Relaxed structures from a DFT study of interstitial Cu at the 90° Shockley partial in Si (Fd-3m)

They can include metastable forms and reference structures, such as a clean host or a free molecule. Learned potentials proposed many of the starting structures, and made any amorphous part.

The defect in the dipole's cell (CuSi576, charge -1), relaxed in r2SCAN:
577
Lattice="18.8602 -18.9094 0.0129 21.0645 18.9094 -0.0214 0 0 15.3992" pbc="T T T"
Si 19.644 -16.157 0.019
Si 21.83 -15.352 0.02
Si 15.068 -13.01 0.008
Si 21.736 -12.996 0.011
Si 17.288 -12.212 0.012
Si 23.92 -12.164 0.01
Si 10.538 -9.857 0.019
Si 17.257 -9.847 0.009
Si 23.895 -9.823 0.006
Si 19.482 -9.06 0.009
Si 19.513 -6.699 0.009
Si 8.256 -5.884 0.009
Si 15.066 -5.903 0.002
Si 21.74 -5.908 0.006
Si 28.337 -5.93 0.019
Si 28.384 -3.586 0.025
Si 15.164 -3.535 0.001
Si 21.844 -3.548 0.007
Si 3.688 -2.763 0.026
Si 17.437 -2.76 0.002
Si 24.077 -2.759 -0.001
Si 17.733 -0.409 0.01
Si 20.254 2.747 0.003
Si 34.009 2.716 -0.006
Si 7.34 2.789 0
Si 13.742 2.895 0.014
Si 29.32 3.42 0.038
Si 22.505 3.538 0.002
Si 36.228 3.534 -0.006
Si 15.95 3.607 0.004
Si 29.352 5.821 0.019
Si 16.012 5.943 0.006
Si 22.613 5.897 0.002
Si 18.221 6.715 0.001
Si 24.859 6.67 0.003
Si 31.592 6.658 0.005
Si 24.889 9.038 0.002
Si 18.242 9.062 0.003
Si 13.845 9.833 0.021
Si 20.456 9.839 0.002
Si 27.125 9.823 0.011
Si 20.426 12.19 0.006
Si 27.101 12.199 0
Si 22.634 12.986 -0.001
Si 22.546 15.344 0
Si 18.104 16.133 -0.015
Si 30.596 -2.842 0.15
Si 3.383 -0.401 0.1
Si 1.134 0.396 0.061
Si 7.633 0.426 0.071
Si 13.822 12.168 0.051
Si 13.347 0.612 0.261
Si 31.12 -0.599 0.678
Si 11.135 0.616 1.254
Si 33.339 -0.588 1.638
Si 11.719 -3.428 1.803
Si 10.578 2.867 1.758
Si 16.319 -16.155 1.939
Si 18.522 -15.354 1.943
Si 18.419 -12.997 1.936
Si 25.023 -12.961 1.921
Si 13.893 -12.266 1.932
Si 20.626 -12.205 1.935
Si 13.888 -9.872 1.926
Si 20.593 -9.848 1.931
Si 27.185 -9.82 1.904
Si 16.128 -9.071 1.936
Si 29.403 -9.093 1.923
Si 9.423 -9.036 1.943
Si 22.801 -9.047 1.932
Si 29.399 -6.773 1.929
Si 16.162 -6.693 1.938
Si 22.829 -6.697 1.929
Si 9.431 -6.635 1.929
Si 18.408 -5.913 1.935
Si 25.045 -5.913 1.922
Si 11.685 -5.829 1.866
Si 25.135 -3.562 1.924
Si 18.511 -3.549 1.938
Si 33.744 -2.879 1.924
Si 20.761 -2.756 1.928
Si 14.055 -2.704 1.905
Si 21.035 -0.403 1.911
Si 27.599 -0.432 1.879
Si 23.306 0.384 1.862
Si 37.701 0.393 1.913
Si 23.612 2.734 1.916
Si 4.079 2.757 1.935
Si 16.962 2.756 1.934
Si 32.727 3.38 1.919
Si 19.187 3.548 1.93
Si 25.905 3.483 1.913
Si 6.229 3.606 1.905
Si 12.711 3.731 1.919
Si 32.713 5.798 1.914
Si 19.291 5.905 1.928
Si 25.982 5.86 1.919
Si 12.733 6.038 1.928
Si 14.947 6.743 1.932
Si 21.518 6.691 1.927
Si 8.34 6.767 1.86
Si 21.552 9.05 1.93
Si 28.262 9.025 1.935
Si 14.95 9.071 1.942
Si 23.778 9.839 1.926
Si 17.147 9.857 1.927
Si 17.109 12.202 1.925
Si 23.755 12.204 1.927
Si 19.306 12.988 1.923
Si 25.978 13.003 1.927
Si 19.205 15.339 1.915
Si 21.395 16.138 1.916
Si 21.081 18.497 1.925
Si 31.591 -6.003 2.017
Si 4.837 -3.54 1.953
Si 27.352 -2.79 1.951
Si 7.059 -2.707 1.957
Si 14.528 -0.375 2.006
Si 4.5 0.413 2.015
Si 16.743 0.401 1.957
Si 30.373 2.64 2.025
Si 28.243 6.625 1.956
Si 31.571 -3.677 2.082
Si 6.807 -0.339 2.112
Si 29.792 0.334 2.33
Si 11.237 -0.344 3.46
Si 34.249 0.337 3.671
Si 9.47 3.684 3.695
Si 26.085 -9.072 3.837
Si 12.772 -9.039 3.843
Si 26.089 -6.745 3.847
Si 12.789 -6.638 3.822
Si 21.841 -3.554 3.848
Si 24.067 -2.764 3.844
Si 10.66 -2.651 3.752
Si 24.284 -0.409 3.821
Si 36.566 -0.415 3.794
Si 26.503 0.363 3.773
Si 33.98 2.704 3.821
Si 13.684 2.783 3.825
Si 22.515 3.534 3.841
Si 36.207 3.524 3.835
Si 22.623 5.896 3.845
Si 9.449 6.008 3.762
Si 31.602 6.633 3.847
Si 24.87 6.677 3.84
Si 11.641 6.775 3.849
Si 24.907 9.052 3.843
Si 27.146 12.247 3.845
Si 22.616 12.982 3.847
Si 22.514 15.339 3.843
Si 18.104 16.146 3.842
Si 19.645 -16.154 3.868
Si 21.831 -15.349 3.869
Si 15.06 -13.019 3.856
Si 21.731 -12.998 3.861
Si 17.284 -12.222 3.859
Si 23.922 -12.199 3.855
Si 10.541 -9.872 3.858
Si 17.258 -9.856 3.857
Si 23.886 -9.855 3.853
Si 19.482 -9.067 3.856
Si 19.516 -6.707 3.854
Si 28.303 -6.041 3.85
Si 15.05 -5.875 3.861
Si 21.739 -5.91 3.853
Si 8.319 -5.801 3.861
Si 28.324 -3.734 3.859
Si 34.806 -3.596 3.883
Si 15.123 -3.497 3.867
Si 8.312 -3.389 3.852
Si 3.653 -2.771 3.865
Si 17.415 -2.746 3.864
Si 3.333 -0.41 3.871
Si 17.715 -0.396 3.919
Si 1.095 0.395 3.851
Si 13.432 0.424 3.898
Si 19.984 0.394 3.868
Si 20.264 2.746 3.851
Si 26.978 2.692 3.872
Si 7.298 2.891 3.856
Si 15.899 3.556 3.855
Si 29.349 5.818 3.91
Si 15.989 5.91 3.857
Si 18.202 6.696 3.852
Si 18.229 9.049 3.852
Si 11.636 9.094 3.856
Si 13.854 9.821 3.875
Si 20.441 9.838 3.851
Si 27.146 9.855 3.852
Si 13.838 12.143 3.906
Si 20.406 12.195 3.85
Si 16.013 12.97 3.862
Si 30.457 -2.868 4.019
Si 29.317 3.42 3.973
Si 7.722 0.603 4.122
Si 29.885 -0.619 4.523
Si 9.919 0.609 5.125
Si 27.678 -0.622 5.524
Si 10.449 2.854 5.627
Si 11.709 -3.439 5.737
Si 33.409 -0.41 5.719
Si 37.68 0.386 5.73
Si 8.354 6.747 5.712
Si 16.296 -16.162 5.788
Si 18.505 -15.367 5.792
Si 18.408 -13.007 5.789
Si 25.021 -12.947 5.794
Si 13.937 -12.215 5.783
Si 20.617 -12.216 5.787
Si 20.582 -9.86 5.784
Si 13.911 -9.839 5.768
Si 27.191 -9.83 5.757
Si 16.146 -9.055 5.78
Si 22.789 -9.066 5.777
Si 29.397 -9.065 5.791
Si 9.421 -9.04 5.779
Si 16.176 -6.688 5.776
Si 22.81 -6.72 5.779
Si 29.394 -6.743 5.799
Si 9.429 -6.643 5.78
Si 31.598 -5.998 5.839
Si 18.42 -5.911 5.778
Si 25.02 -5.949 5.772
Si 11.679 -5.837 5.761
Si 4.821 -3.557 5.777
Si 18.526 -3.552 5.776
Si 25.078 -3.614 5.774
Si 27.287 -2.905 5.763
Si 20.774 -2.756 5.775
Si 33.695 -2.774 5.791
Si 7.029 -2.711 5.767
Si 14.015 -2.698 5.816
Si 21.052 -0.405 5.785
Si 4.334 0.405 5.812
Si 16.583 0.406 5.843
Si 23.288 0.398 5.766
Si 16.949 2.749 5.782
Si 23.591 2.747 5.775
Si 4.079 2.768 5.781
Si 19.183 3.539 5.774
Si 25.864 3.52 5.775
Si 32.849 3.511 5.778
Si 6.235 3.627 5.799
Si 12.66 3.588 5.753
Si 12.702 5.933 5.761
Si 19.289 5.899 5.774
Si 25.966 5.886 5.775
Si 32.775 5.884 5.768
Si 14.913 6.702 5.783
Si 21.519 6.683 5.77
Si 28.221 6.66 5.805
Si 14.933 9.043 5.799
Si 21.552 9.042 5.769
Si 28.253 9.046 5.783
Si 17.137 9.834 5.78
Si 23.778 9.828 5.769
Si 17.107 12.18 5.782
Si 23.75 12.193 5.765
Si 19.3 12.99 5.774
Si 25.971 12.988 5.767
Si 19.205 15.348 5.775
Si 21.398 16.143 5.771
Si 21.097 18.506 5.753
Si 31.573 -3.676 5.89
Si 6.539 -0.376 5.873
Si 14.262 -0.336 5.945
Si 30.622 2.683 5.884
Si 31.208 0.373 6.15
Si 9.818 -0.374 7.307
Si 26.75 0.325 7.531
Si 10.408 -2.684 7.594
Si 24.434 -0.414 7.633
Si 34.488 0.398 7.63
Si 9.464 3.676 7.586
Si 9.44 5.999 7.64
Si 19.64 -16.159 7.719
Si 21.826 -15.354 7.718
Si 15.07 -13.006 7.716
Si 21.733 -12.998 7.713
Si 17.289 -12.21 7.717
Si 23.917 -12.167 7.71
Si 10.537 -9.85 7.703
Si 17.258 -9.845 7.711
Si 23.892 -9.827 7.706
Si 12.781 -9.06 7.696
Si 19.482 -9.059 7.709
Si 26.099 -9.045 7.683
Si 12.812 -6.674 7.673
Si 19.514 -6.698 7.709
Si 26.117 -6.708 7.697
Si 8.256 -5.884 7.706
Si 15.067 -5.902 7.703
Si 21.74 -5.907 7.705
Si 28.328 -5.944 7.719
Si 28.366 -3.604 7.724
Si 34.783 -3.589 7.714
Si 8.184 -3.511 7.696
Si 15.165 -3.535 7.702
Si 21.844 -3.548 7.705
Si 3.686 -2.762 7.715
Si 17.437 -2.76 7.702
Si 24.077 -2.759 7.696
Si 17.733 -0.409 7.71
Si 36.707 -0.407 7.7
Si 1.12 0.393 7.715
Si 19.97 0.395 7.692
Si 20.253 2.746 7.703
Si 27.012 2.685 7.658
Si 34.012 2.731 7.709
Si 7.34 2.789 7.699
Si 13.743 2.895 7.715
Si 29.318 3.424 7.746
Si 22.504 3.538 7.702
Si 36.231 3.539 7.709
Si 15.951 3.607 7.705
Si 29.352 5.824 7.715
Si 16.012 5.943 7.707
Si 22.613 5.897 7.701
Si 11.644 6.744 7.681
Si 18.222 6.714 7.7
Si 24.858 6.671 7.703
Si 31.59 6.668 7.677
Si 24.889 9.039 7.7
Si 11.641 9.066 7.689
Si 18.243 9.061 7.703
Si 13.845 9.836 7.724
Si 20.455 9.842 7.694
Si 27.124 9.824 7.711
Si 20.424 12.194 7.69
Si 27.101 12.2 7.699
Si 16.007 12.976 7.702
Si 22.632 12.988 7.692
Si 22.544 15.346 7.689
Si 18.096 16.138 7.702
Si 30.574 -2.869 7.844
Si 3.375 -0.401 7.769
Si 7.634 0.426 7.767
Si 13.82 12.17 7.759
Si 13.347 0.613 7.961
Si 31.09 -0.627 8.308
Si 11.134 0.616 8.955
Si 33.254 -0.52 9.387
Si 11.718 -3.428 9.503
Si 10.577 2.867 9.458
Si 16.321 -16.192 9.646
Si 18.513 -15.363 9.647
Si 18.415 -13.006 9.639
Si 25.023 -12.962 9.621
Si 13.895 -12.266 9.64
Si 20.621 -12.209 9.636
Si 13.892 -9.873 9.63
Si 20.59 -9.853 9.632
Si 27.185 -9.819 9.605
Si 16.129 -9.07 9.638
Si 22.797 -9.051 9.633
Si 29.403 -9.09 9.625
Si 9.424 -9.039 9.638
Si 29.398 -6.77 9.632
Si 16.163 -6.693 9.64
Si 22.825 -6.702 9.63
Si 9.43 -6.637 9.627
Si 18.408 -5.913 9.635
Si 25.038 -5.919 9.623
Si 11.684 -5.828 9.567
Si 25.126 -3.57 9.623
Si 4.836 -3.539 9.647
Si 18.513 -3.549 9.638
Si 20.762 -2.756 9.627
Si 27.338 -2.799 9.648
Si 14.054 -2.704 9.606
Si 21.037 -0.404 9.61
Si 27.588 -0.449 9.564
Si 23.307 0.384 9.561
Si 37.771 0.369 9.627
Si 23.614 2.733 9.614
Si 4.076 2.756 9.632
Si 16.963 2.755 9.634
Si 19.189 3.547 9.63
Si 25.908 3.48 9.61
Si 32.705 3.463 9.593
Si 6.227 3.605 9.603
Si 12.71 3.731 9.62
Si 19.292 5.903 9.626
Si 25.984 5.858 9.617
Si 32.703 5.85 9.59
Si 12.733 6.039 9.629
Si 14.946 6.744 9.632
Si 21.518 6.693 9.625
Si 8.34 6.767 9.56
Si 28.262 9.023 9.635
Si 14.95 9.072 9.644
Si 21.553 9.052 9.624
Si 23.779 9.84 9.623
Si 17.149 9.857 9.627
Si 17.114 12.201 9.627
Si 23.755 12.205 9.622
Si 19.316 12.974 9.614
Si 25.978 13.004 9.624
Si 19.23 15.317 9.607
Si 21.411 16.134 9.61
Si 21.129 18.495 9.598
Si 31.588 -5.991 9.721
Si 33.725 -2.813 9.663
Si 7.059 -2.708 9.654
Si 14.527 -0.375 9.707
Si 4.49 0.41 9.698
Si 16.743 0.4 9.658
Si 30.392 2.63 9.722
Si 28.246 6.622 9.656
Si 31.567 -3.662 9.79
Si 6.8 -0.341 9.803
Si 29.781 0.32 10.007
Si 11.233 -0.344 11.161
Si 32.5 0.744 11.331
Si 9.467 3.684 11.394
Si 26.084 -9.072 11.537
Si 12.771 -9.038 11.544
Si 26.087 -6.745 11.547
Si 12.789 -6.638 11.522
Si 21.839 -3.558 11.549
Si 24.065 -2.767 11.545
Si 10.658 -2.651 11.451
Si 36.755 -0.481 11.537
Si 24.285 -0.41 11.52
Cu 34.685 0.344 11.495
Si 1.116 0.39 11.547
Si 26.503 0.354 11.466
Si 33.849 2.727 11.517
Si 13.683 2.783 11.525
Si 36.162 3.418 11.535
Si 22.519 3.535 11.541
Si 22.625 5.899 11.544
Si 9.449 6.009 11.462
Si 31.598 6.643 11.547
Si 18.204 6.692 11.55
Si 24.872 6.676 11.54
Si 11.641 6.777 11.549
Si 18.232 9.044 11.548
Si 24.907 9.053 11.543
Si 20.444 9.834 11.55
Si 20.414 12.188 11.547
Si 27.144 12.247 11.545
Si 22.622 12.979 11.546
Si 22.525 15.335 11.542
Si 18.175 16.105 11.548
Si 19.647 -16.16 11.568
Si 21.83 -15.351 11.569
Si 15.036 -13.09 11.557
Si 21.731 -13 11.56
Si 17.26 -12.253 11.56
Si 23.922 -12.199 11.555
Si 10.538 -9.867 11.559
Si 17.247 -9.878 11.557
Si 23.886 -9.857 11.553
Si 19.473 -9.079 11.556
Si 19.511 -6.715 11.554
Si 28.3 -6.037 11.551
Si 15.05 -5.875 11.561
Si 21.735 -5.915 11.553
Si 8.319 -5.805 11.561
Si 28.316 -3.73 11.56
Si 34.846 -3.577 11.574
Si 15.124 -3.497 11.567
Si 8.309 -3.391 11.552
Si 3.66 -2.771 11.564
Si 17.416 -2.746 11.564
Si 3.346 -0.409 11.569
Si 17.717 -0.396 11.619
Si 13.429 0.424 11.598
Si 19.987 0.394 11.569
Si 20.267 2.746 11.552
Si 26.983 2.684 11.568
Si 7.295 2.891 11.555
Si 15.899 3.555 11.554
Si 29.353 5.806 11.608
Si 15.989 5.908 11.556
Si 11.638 9.097 11.556
Si 13.854 9.828 11.575
Si 27.146 9.855 11.552
Si 13.843 12.153 11.606
Si 16.019 12.983 11.556
Si 30.444 -2.853 11.722
Si 29.322 3.401 11.667
Si 7.709 0.601 11.821
Si 29.873 -0.6 12.234
Si 9.91 0.607 12.823
Si 27.666 -0.628 13.23
Si 33.425 -0.411 13.348
Si 10.446 2.852 13.326
Si 11.708 -3.438 13.437
Si 37.806 0.367 13.439
Si 8.354 6.748 13.412
Si 16.305 -16.2 13.484
Si 18.502 -15.373 13.489
Si 18.407 -13.014 13.486
Si 25.021 -12.947 13.494
Si 13.934 -12.224 13.475
Si 20.614 -12.218 13.485
Si 20.58 -9.863 13.483
Si 13.912 -9.845 13.463
Si 27.192 -9.828 13.457
Si 16.144 -9.058 13.477
Si 22.787 -9.068 13.477
Si 29.397 -9.061 13.49
Si 9.422 -9.046 13.487
Si 16.176 -6.69 13.474
Si 22.808 -6.723 13.479
Si 29.395 -6.738 13.497
Si 9.429 -6.647 13.484
Si 25.017 -5.952 13.473
Si 31.598 -5.986 13.536
Si 18.419 -5.913 13.478
Si 11.678 -5.836 13.46
Si 4.821 -3.556 13.481
Si 18.526 -3.553 13.476
Si 25.074 -3.619 13.476
Si 27.28 -2.906 13.468
Si 20.775 -2.756 13.476
Si 33.705 -2.77 13.462
Si 7.028 -2.711 13.47
Si 14.014 -2.698 13.516
Si 21.055 -0.406 13.487
Si 4.325 0.403 13.524
Si 16.584 0.406 13.542
Si 23.293 0.397 13.468
Si 16.95 2.749 13.481
Si 23.595 2.746 13.476
Si 4.079 2.768 13.482
Si 19.185 3.539 13.473
Si 25.87 3.516 13.472
Si 6.235 3.627 13.499
Si 12.657 3.586 13.452
Si 32.823 3.558 13.492
Si 12.701 5.931 13.459
Si 19.29 5.899 13.474
Si 25.969 5.884 13.474
Si 32.763 5.912 13.484
Si 14.913 6.701 13.481
Si 21.52 6.684 13.471
Si 28.225 6.654 13.502
Si 14.934 9.042 13.495
Si 21.553 9.044 13.472
Si 28.253 9.042 13.483
Si 17.14 9.827 13.473
Si 23.779 9.828 13.47
Si 17.117 12.171 13.467
Si 23.75 12.192 13.468
Si 19.316 12.968 13.482
Si 25.971 12.989 13.469
Si 19.239 15.314 13.482
Si 21.421 16.136 13.477
Si 21.18 18.504 13.486
Si 31.579 -3.66 13.585
Si 6.532 -0.376 13.581
Si 14.262 -0.336 13.644
Si 30.625 2.666 13.58
Si 31.226 0.359 13.887
Si 9.816 -0.375 15.008
Si 26.755 0.325 15.237
Si 10.407 -2.684 15.294
Si 24.438 -0.415 15.339
Si 36.727 -0.411 15.35
Si 34.508 0.385 15.255
Si 9.464 3.675 15.285
Si 9.44 5.998 15.339
Si 12.781 -9.062 15.392
Si 26.103 -9.04 15.382
Si 12.811 -6.675 15.371
Si 26.124 -6.7 15.396
Si 34.799 -3.615 15.375
Si 8.184 -3.511 15.397
Si 19.97 0.396 15.391
Si 27.013 2.685 15.364
Si 11.644 6.743 15.379
Si 11.641 9.065 15.387
Si 16.015 12.956 15.383
